Relaxed structures from a DFT study of Cu on Ge's site at the 90° Shockley partial in Ge (Fd-3m)

They can include metastable forms and reference structures, such as a clean host or a free molecule. Learned potentials proposed many of the starting structures, and made any amorphous part.

The defect in the dipole's cell (CuGe575), relaxed in r2SCAN:
576
Lattice="19.6782 -19.7375 0.0104 21.9969 19.7375 -0.0297 0 0 16.0607" pbc="T T T"
Ge 20.492 -16.855 0.013
Ge 22.776 -16.016 0.013
Ge 15.709 -13.593 0.008
Ge 22.688 -13.555 0.008
Ge 18.029 -12.752 0.01
Ge 24.969 -12.686 0.006
Ge 11.003 -10.311 0.015
Ge 18.011 -10.281 0.008
Ge 24.95 -10.24 0.002
Ge 20.335 -9.455 0.005
Ge 20.377 -6.989 0.006
Ge 27.287 -6.97 -0.006
Ge 15.731 -6.165 0.001
Ge 22.704 -6.16 0.001
Ge 29.595 -6.158 0.015
Ge 8.615 -6.145 0.009
Ge 36.337 -3.823 -0.004
Ge 8.531 -3.667 -0.002
Ge 15.838 -3.694 0.003
Ge 22.824 -3.696 0.002
Ge 29.667 -3.705 0.023
Ge 3.83 -2.875 0.02
Ge 18.212 -2.882 0.001
Ge 25.158 -2.866 -0.008
Ge 18.53 -0.428 0.009
Ge 1.123 0.414 0.028
Ge 20.866 0.413 -0.012
Ge 35.471 2.767 -0.017
Ge 7.668 2.922 -0.005
Ge 21.155 2.868 0.001
Ge 14.356 3.019 0.017
Ge 30.588 3.602 0.023
Ge 23.5 3.7 -0.001
Ge 37.78 3.672 -0.011
Ge 16.659 3.763 0.003
Ge 30.628 6.095 0.022
Ge 16.72 6.2 0.006
Ge 23.611 6.163 -0.001
Ge 32.98 6.917 -0.012
Ge 19.027 7.001 -0.001
Ge 25.951 6.976 0.001
Ge 19.05 9.449 0.002
Ge 25.983 9.446 -0.002
Ge 12.156 9.465 -0.016
Ge 14.457 10.261 0.02
Ge 21.353 10.278 -0.006
Ge 28.316 10.263 0.009
Ge 21.318 12.737 -0.009
Ge 28.291 12.742 -0.005
Ge 16.729 13.487 -0.009
Ge 23.623 13.564 -0.011
Ge 23.524 16.026 -0.014
Ge 18.9 16.829 -0.018
Ge 31.957 -2.853 0.141
Ge 3.489 -0.41 0.081
Ge 7.949 0.452 0.072
Ge 14.432 12.695 0.051
Ge 13.926 0.641 0.276
Ge 32.602 -0.474 0.649
Ge 11.604 0.65 1.306
Ge 34.829 -0.639 1.782
Ge 11.039 3.003 1.841
Ge 12.199 -6.087 1.943
Ge 12.237 -3.581 1.875
Ge 24.356 0.407 1.935
Ge 8.713 7.076 1.937
Ge 17.022 -16.864 2.013
Ge 19.321 -16.023 2.02
Ge 19.219 -13.562 2.014
Ge 26.12 -13.52 1.998
Ge 14.489 -12.809 2.015
Ge 21.524 -12.734 2.012
Ge 14.495 -10.309 2.009
Ge 21.498 -10.274 2.01
Ge 28.378 -10.238 1.981
Ge 16.834 -9.47 2.017
Ge 30.692 -9.481 2
Ge 9.837 -9.442 2.024
Ge 23.802 -9.436 2.01
Ge 30.691 -7.06 2.005
Ge 16.876 -6.988 2.021
Ge 23.84 -6.981 2.009
Ge 9.845 -6.931 2.012
Ge 19.222 -6.172 2.015
Ge 26.15 -6.159 2.001
Ge 5.035 -3.684 2.033
Ge 19.337 -3.703 2.02
Ge 26.256 -3.704 2.003
Ge 35.239 -3.029 2.02
Ge 21.688 -2.875 2.006
Ge 28.569 -2.895 2.033
Ge 7.359 -2.825 2.043
Ge 14.682 -2.819 1.988
Ge 21.982 -0.419 1.989
Ge 28.849 -0.434 1.962
Ge 17.495 0.42 2.038
Ge 39.342 0.409 1.971
Ge 4.257 2.891 2.014
Ge 17.718 2.878 2.015
Ge 24.652 2.864 2.001
Ge 34.143 3.505 1.99
Ge 20.04 3.7 2.01
Ge 27.037 3.652 1.998
Ge 6.504 3.773 1.98
Ge 13.269 3.899 1.997
Ge 34.146 6.031 1.99
Ge 27.123 6.133 2.001
Ge 20.147 6.158 2.007
Ge 13.295 6.306 2.01
Ge 29.482 6.933 2.042
Ge 15.606 7.035 2.013
Ge 22.466 6.991 2.005
Ge 29.502 9.434 2.019
Ge 15.61 9.464 2.023
Ge 22.502 9.455 2.004
Ge 17.909 10.269 2.011
Ge 24.823 10.281 2.002
Ge 17.872 12.711 2.011
Ge 24.798 12.75 2
Ge 20.156 13.553 2
Ge 27.118 13.584 2.002
Ge 20.054 16.006 1.992
Ge 22.333 16.847 1.991
Ge 22 19.309 1.992
Ge 32.974 -6.248 2.088
Ge 32.955 -3.816 2.138
Ge 15.18 -0.387 2.085
Ge 4.666 0.437 2.087
Ge 31.677 2.759 2.098
Ge 7.081 -0.353 2.196
Ge 31.153 0.333 2.423
Ge 11.742 -0.357 3.609
Ge 35.797 0.353 3.847
Ge 11.134 -2.766 3.91
Ge 38.193 -0.438 3.948
Ge 27.683 0.384 3.934
Ge 9.883 3.858 3.862
Ge 9.868 6.283 3.921
Ge 20.498 -16.85 4.028
Ge 22.781 -16.011 4.03
Ge 15.717 -13.588 4.018
Ge 22.68 -13.557 4.021
Ge 18.037 -12.754 4.021
Ge 24.97 -12.725 4.015
Ge 11.004 -10.309 4.027
Ge 18.017 -10.285 4.02
Ge 24.936 -10.278 4.014
Ge 20.338 -9.461 4.018
Ge 27.23 -9.458 3.996
Ge 13.332 -9.435 4.008
Ge 20.379 -6.997 4.018
Ge 27.239 -7.029 4.008
Ge 13.353 -6.929 3.985
Ge 29.549 -6.293 4.009
Ge 22.7 -6.164 4.015
Ge 8.686 -6.056 4.031
Ge 15.715 -6.135 4.026
Ge 29.58 -3.886 4.022
Ge 36.344 -3.786 4.047
Ge 15.794 -3.652 4.034
Ge 22.813 -3.705 4.012
Ge 8.673 -3.533 4.024
Ge 3.803 -2.883 4.03
Ge 18.19 -2.867 4.029
Ge 25.136 -2.879 4.005
Ge 3.467 -0.419 4.033
Ge 25.367 -0.42 3.984
Ge 1.136 0.423 4.006
Ge 20.879 0.412 4.032
Ge 28.164 2.82 4.037
Ge 35.474 2.821 3.974
Ge 14.291 2.908 3.982
Ge 21.163 2.869 4.016
Ge 7.616 3.021 4.014
Ge 16.604 3.708 4.017
Ge 23.507 3.698 4.005
Ge 37.797 3.679 3.986
Ge 16.697 6.163 4.019
Ge 23.62 6.167 4.008
Ge 32.993 6.918 4.008
Ge 19.009 6.975 4.014
Ge 25.962 6.985 4.003
Ge 12.157 7.077 4.014
Ge 19.041 9.426 4.013
Ge 12.152 9.497 4.019
Ge 26.002 9.466 4.006
Ge 14.465 10.254 4.035
Ge 21.343 10.267 4.012
Ge 28.338 10.305 4.014
Ge 21.31 12.727 4.008
Ge 28.338 12.8 4.006
Ge 16.728 13.512 4.028
Ge 23.612 13.555 4.005
Ge 23.506 16.015 3.998
Ge 18.907 16.844 4.001
Ge 18.507 -0.412 4.086
Ge 14.037 0.445 4.065
Ge 30.605 3.582 4.14
Ge 30.636 6.085 4.08
Ge 14.448 12.679 4.062
Ge 31.81 -2.988 4.175
Ge 8.046 0.632 4.3
Ge 31.236 -0.641 4.728
Ge 10.357 0.641 5.341
Ge 28.921 -0.633 5.76
Ge 10.918 2.984 5.871
Ge 17.005 -16.866 6.033
Ge 19.309 -16.031 6.036
Ge 19.213 -13.568 6.034
Ge 26.115 -13.506 6.039
Ge 14.545 -12.748 6.027
Ge 21.519 -12.743 6.032
Ge 14.523 -10.268 6.014
Ge 21.488 -10.283 6.03
Ge 28.382 -10.252 6
Ge 16.856 -9.451 6.026
Ge 23.792 -9.456 6.021
Ge 30.683 -9.455 6.035
Ge 9.838 -9.446 6.037
Ge 16.892 -6.98 6.023
Ge 23.819 -7.005 6.025
Ge 30.682 -7.033 6.042
Ge 9.846 -6.94 6.034
Ge 19.234 -6.169 6.025
Ge 26.124 -6.199 6.016
Ge 12.195 -6.094 6.01
Ge 26.191 -3.761 6.02
Ge 5.017 -3.703 6.029
Ge 19.35 -3.706 6.025
Ge 12.225 -3.59 5.985
Ge 28.492 -3.014 6.005
Ge 21.698 -2.875 6.022
Ge 35.178 -2.926 6.025
Ge 7.321 -2.82 6.02
Ge 34.906 -0.454 5.953
Ge 21.993 -0.421 6.034
Ge 24.325 0.424 6.011
Ge 39.36 0.409 5.951
Ge 4.26 2.903 6.029
Ge 17.702 2.871 6.029
Ge 24.634 2.879 6.022
Ge 13.229 3.744 5.998
Ge 20.034 3.69 6.021
Ge 27.004 3.691 6.018
Ge 34.308 3.66 6.024
Ge 6.513 3.795 6.043
Ge 34.222 6.136 6.013
Ge 13.264 6.191 6.007
Ge 20.144 6.152 6.021
Ge 27.107 6.162 6.02
Ge 15.572 6.99 6.026
Ge 22.466 6.981 6.016
Ge 29.459 6.974 6.049
Ge 8.726 7.051 5.957
Ge 15.594 9.431 6.039
Ge 22.501 9.446 6.017
Ge 29.494 9.46 6.028
Ge 17.9 10.238 6.02
Ge 24.821 10.269 6.014
Ge 17.877 12.68 6.016
Ge 24.792 12.738 6.01
Ge 20.155 13.551 6.013
Ge 27.109 13.568 6.012
Ge 20.065 16.011 6.009
Ge 22.345 16.851 6.009
Ge 22.041 19.32 5.988
Ge 32.983 -6.263 6.081
Ge 32.957 -3.842 6.133
Ge 14.639 -2.817 6.068
Ge 6.799 -0.381 6.129
Ge 4.492 0.433 6.068
Ge 17.328 0.425 6.098
Ge 31.982 2.803 6.131
Ge 14.899 -0.349 6.205
Ge 32.628 0.389 6.422
Ge 10.227 -0.389 7.62
Ge 10.856 -2.802 7.917
Ge 27.94 0.355 7.851
Ge 36.037 0.374 7.936
Ge 9.885 3.845 7.912
Ge 20.491 -16.855 8.049
Ge 22.775 -16.018 8.046
Ge 15.723 -13.571 8.044
Ge 22.685 -13.557 8.041
Ge 18.042 -12.742 8.044
Ge 24.966 -12.69 8.038
Ge 11.006 -10.302 8.047
Ge 18.016 -10.273 8.04
Ge 24.945 -10.245 8.034
Ge 13.343 -9.459 8.025
Ge 20.339 -9.451 8.038
Ge 27.247 -9.426 8.008
Ge 13.379 -6.97 8.002
Ge 20.377 -6.986 8.039
Ge 27.274 -6.985 8.024
Ge 15.734 -6.162 8.034
Ge 22.702 -6.161 8.034
Ge 29.582 -6.182 8.046
Ge 8.616 -6.144 8.04
Ge 36.333 -3.804 8.003
Ge 8.532 -3.667 8.029
Ge 15.84 -3.692 8.035
Ge 22.816 -3.697 8.037
Ge 18.214 -2.881 8.034
Ge 25.148 -2.871 8.026
Ge 18.533 -0.428 8.044
Ge 25.524 -0.424 7.959
Ge 38.34 -0.439 7.987
Ge 20.87 0.412 8.026
Ge 28.203 2.824 7.985
Ge 35.509 2.813 8.039
Ge 7.667 2.922 8.026
Ge 21.152 2.867 8.032
Ge 14.355 3.019 8.047
Ge 23.496 3.699 8.029
Ge 37.813 3.698 8.029
Ge 16.657 3.763 8.034
Ge 30.641 6.099 8.037
Ge 16.719 6.201 8.036
Ge 23.609 6.163 8.029
Ge 9.861 6.268 7.966
Ge 32.995 6.929 8.022
Ge 12.16 7.042 8.009
Ge 19.028 6.997 8.029
Ge 25.948 6.978 8.029
Ge 19.052 9.444 8.03
Ge 25.983 9.448 8.027
Ge 12.157 9.465 8.016
Ge 14.461 10.252 8.048
Ge 21.353 10.278 8.024
Ge 28.314 10.268 8.038
Ge 21.32 12.738 8.022
Ge 28.291 12.746 8.025
Ge 16.729 13.499 8.011
Ge 23.624 13.565 8.02
Ge 23.526 16.027 8.019
Ge 18.902 16.83 8.011
Ge 29.621 -3.736 8.052
Ge 3.832 -2.873 8.053
Ge 3.49 -0.409 8.117
Ge 1.123 0.415 8.07
Ge 7.948 0.452 8.102
Ge 30.615 3.601 8.059
Ge 14.44 12.683 8.077
Ge 31.935 -2.986 8.178
Ge 13.927 0.64 8.306
Ge 32.506 -0.641 8.685
Ge 11.604 0.649 9.336
Ge 34.797 -0.644 9.765
Ge 12.237 -3.581 9.907
Ge 11.039 3.002 9.872
Ge 26.119 -13.52 10.03
Ge 21.524 -12.734 10.047
Ge 14.496 -10.308 10.042
Ge 21.498 -10.274 10.043
Ge 28.376 -10.239 10.013
Ge 30.69 -9.483 10.033
Ge 23.803 -9.435 10.043
Ge 30.688 -7.062 10.04
Ge 23.84 -6.981 10.042
Ge 9.846 -6.931 10.044
Ge 19.222 -6.172 10.049
Ge 26.151 -6.158 10.033
Ge 12.2 -6.088 9.975
Ge 26.255 -3.703 10.036
Ge 35.233 -3.035 10.027
Ge 21.688 -2.875 10.044
Ge 14.682 -2.819 10.02
Ge 21.99 -0.419 10.031
Ge 28.817 -0.433 9.98
Ge 24.368 0.407 9.984
Ge 39.343 0.407 10.032
Ge 4.258 2.891 10.046
Ge 17.718 2.879 10.046
Ge 24.655 2.864 10.024
Ge 34.154 3.512 10.04
Ge 20.04 3.699 10.042
Ge 27.041 3.652 10.016
Ge 6.504 3.773 10.012
Ge 13.268 3.898 10.028
Ge 34.148 6.037 10.027
Ge 27.123 6.134 10.024
Ge 20.147 6.158 10.038
Ge 13.295 6.305 10.041
Ge 15.606 7.034 10.045
Ge 22.466 6.991 10.035
Ge 8.712 7.074 9.969
Ge 29.502 9.433 10.041
Ge 22.502 9.455 10.035
Ge 17.909 10.267 10.035
Ge 24.823 10.281 10.033
Ge 17.872 12.709 10.03
Ge 24.798 12.749 10.031
Ge 20.156 13.551 10.029
Ge 27.118 13.584 10.034
Ge 20.054 16.005 10.021
Ge 22.333 16.846 10.023
Ge 22.001 19.309 10.039
Ge 17.022 -16.866 10.061
Ge 19.32 -16.023 10.058
Ge 19.219 -13.563 10.051
Ge 14.491 -12.807 10.051
Ge 16.834 -9.47 10.051
Ge 9.838 -9.443 10.057
Ge 16.876 -6.988 10.054
Ge 32.982 -6.287 10.122
Ge 5.036 -3.685 10.066
Ge 19.337 -3.702 10.054
Ge 28.568 -2.895 10.07
Ge 7.359 -2.825 10.074
Ge 15.18 -0.387 10.117
Ge 4.669 0.438 10.12
Ge 17.495 0.42 10.071
Ge 31.684 2.785 10.137
Ge 29.482 6.931 10.061
Ge 15.611 9.462 10.055
Ge 32.969 -3.868 10.183
Ge 7.083 -0.353 10.228
Ge 31.111 0.373 10.379
Ge 11.742 -0.357 11.639
Ge 11.133 -2.767 11.941
Ge 35.682 0.29 11.922
Ge 9.884 3.857 11.893
Ge 24.975 -12.718 12.047
Ge 24.945 -10.268 12.045
Ge 13.327 -9.441 12.041
Ge 27.24 -9.442 12.028
Ge 27.259 -7.006 12.039
Ge 13.351 -6.933 12.018
Ge 29.571 -6.255 12.044
Ge 22.702 -6.163 12.048
Ge 22.82 -3.703 12.047
Ge 25.147 -2.875 12.042
Ge 38.134 -0.451 11.984
Ge 25.409 -0.421 12.029
Ge 1.144 0.423 12.043
Ge 27.74 0.389 11.998
Ge 35.434 2.77 12.037
Ge 14.291 2.908 12.013
Ge 21.166 2.869 12.046
Ge 7.617 3.02 12.045
Ge 16.604 3.709 12.049
Ge 23.513 3.697 12.034
Ge 37.764 3.651 12.026
Ge 23.622 6.166 12.037
Ge 9.868 6.282 11.953
Ge 32.983 6.905 12.046
Ge 19.009 6.977 12.043
Ge 25.966 6.982 12.032
Ge 12.157 7.075 12.045
Ge 19.039 9.429 12.041
Ge 26.002 9.462 12.034
Ge 21.342 10.266 12.042
Ge 28.34 10.299 12.043
Ge 21.309 12.725 12.038
Ge 28.339 12.795 12.035
Ge 16.728 13.498 12.045
Ge 23.612 13.553 12.036
Ge 23.504 16.012 12.03
Ge 18.904 16.84 12.029
Ge 20.502 -16.85 12.063
Ge 22.783 -16.007 12.063
Ge 15.7 -13.611 12.055
Ge 22.685 -13.553 12.054
Ge 18.024 -12.766 12.056
Ge 11.001 -10.318 12.061
Ge 18.011 -10.295 12.053
Ge 20.335 -9.465 12.05
Ge 20.38 -6.999 12.05
Ge 8.685 -6.057 12.062
Ge 15.712 -6.137 12.058
Ge 29.626 -3.834 12.06
Ge 36.347 -3.806 12.055
Ge 15.793 -3.654 12.067
Ge 8.673 -3.535 12.055
Ge 3.802 -2.885 12.062
Ge 18.188 -2.867 12.061
Ge 3.472 -0.42 12.067
Ge 18.508 -0.412 12.119
Ge 14.036 0.445 12.096
Ge 20.882 0.412 12.067
Ge 28.162 2.835 12.056
Ge 30.625 6.085 12.098
Ge 16.697 6.164 12.051
Ge 12.151 9.494 12.051
Ge 14.465 10.247 12.071
Ge 14.448 12.67 12.106
Ge 31.869 -2.933 12.189
Ge 30.583 3.588 12.189
Ge 8.048 0.631 12.331
Ge 31.491 -0.503 12.669
Ge 10.359 0.641 13.372
Ge 29.089 -0.576 13.802
Ge 10.919 2.984 13.902
Ge 14.504 -10.301 14.045
Ge 28.383 -10.249 14.031
Ge 26.144 -6.174 14.047
Ge 12.192 -6.096 14.041
Ge 12.224 -3.591 14.016
Ge 28.545 -2.951 14.042
Ge 34.711 -0.599 14.002
Ge 24.342 0.42 14.046
Ge 39.339 0.396 13.97
Ge 13.229 3.744 14.029
Ge 34.173 6.052 14.048
Ge 13.264 6.191 14.037
Ge 22.468 6.981 14.046
Ge 8.727 7.053 13.987
Ge 22.502 9.446 14.047
Ge 24.823 10.266 14.044
Ge 17.873 12.681 14.047
Ge 24.792 12.735 14.04
Ge 20.152 13.548 14.044
Ge 27.11 13.564 14.042
Ge 20.058 16.006 14.039
Ge 22.339 16.849 14.038
Ge 22.03 19.316 14.011
Ge 16.996 -16.878 14.063
Ge 19.301 -16.036 14.066
Ge 19.211 -13.573 14.064
Ge 26.117 -13.504 14.069
Ge 14.502 -12.794 14.059
Ge 21.518 -12.742 14.062
Ge 21.492 -10.28 14.06
Ge 9.835 -9.45 14.068
Ge 16.84 -9.47 14.056
Ge 30.682 -9.452 14.064
Ge 23.798 -9.446 14.052
Ge 16.884 -6.994 14.053
Ge 23.835 -6.993 14.055
Ge 30.682 -7.029 14.074
Ge 9.845 -6.943 14.065
Ge 32.975 -6.251 14.116
Ge 19.228 -6.176 14.055
Ge 5.017 -3.707 14.059
Ge 19.348 -3.711 14.055
Ge 26.236 -3.73 14.051
Ge 35.211 -2.991 14.055
Ge 21.698 -2.876 14.053
Ge 7.321 -2.821 14.05
Ge 14.636 -2.818 14.099
Ge 22.003 -0.422 14.065
Ge 4.498 0.434 14.099
Ge 17.324 0.426 14.127
Ge 4.263 2.903 14.059
Ge 17.704 2.872 14.059
Ge 24.637 2.877 14.052
Ge 34.175 3.534 14.061
Ge 20.037 3.693 14.05
Ge 27.005 3.688 14.051
Ge 6.515 3.796 14.073
Ge 20.144 6.156 14.051
Ge 27.107 6.158 14.052
Ge 15.572 6.989 14.059
Ge 29.46 6.966 14.082
Ge 15.593 9.43 14.075
Ge 29.493 9.453 14.058
Ge 17.898 10.239 14.05
Ge 32.953 -3.826 14.175
Ge 6.802 -0.382 14.159
Ge 14.897 -0.349 14.235
Ge 31.798 2.601 14.165
Cu 32.618 0.409 14.495
Ge 10.228 -0.389 15.651
Ge 10.855 -2.803 15.947
Ge 35.965 0.323 15.921
Ge 27.99 0.361 15.881
Ge 9.886 3.845 15.942
Ge 27.253 -9.416 16.038
Ge 13.377 -6.975 16.031
Ge 25.556 -0.422 15.99
Ge 38.301 -0.447 15.994
Ge 28.193 2.832 16.032
Ge 9.861 6.269 15.996
Ge 12.16 7.043 16.039
Ge 13.337 -9.466 16.054
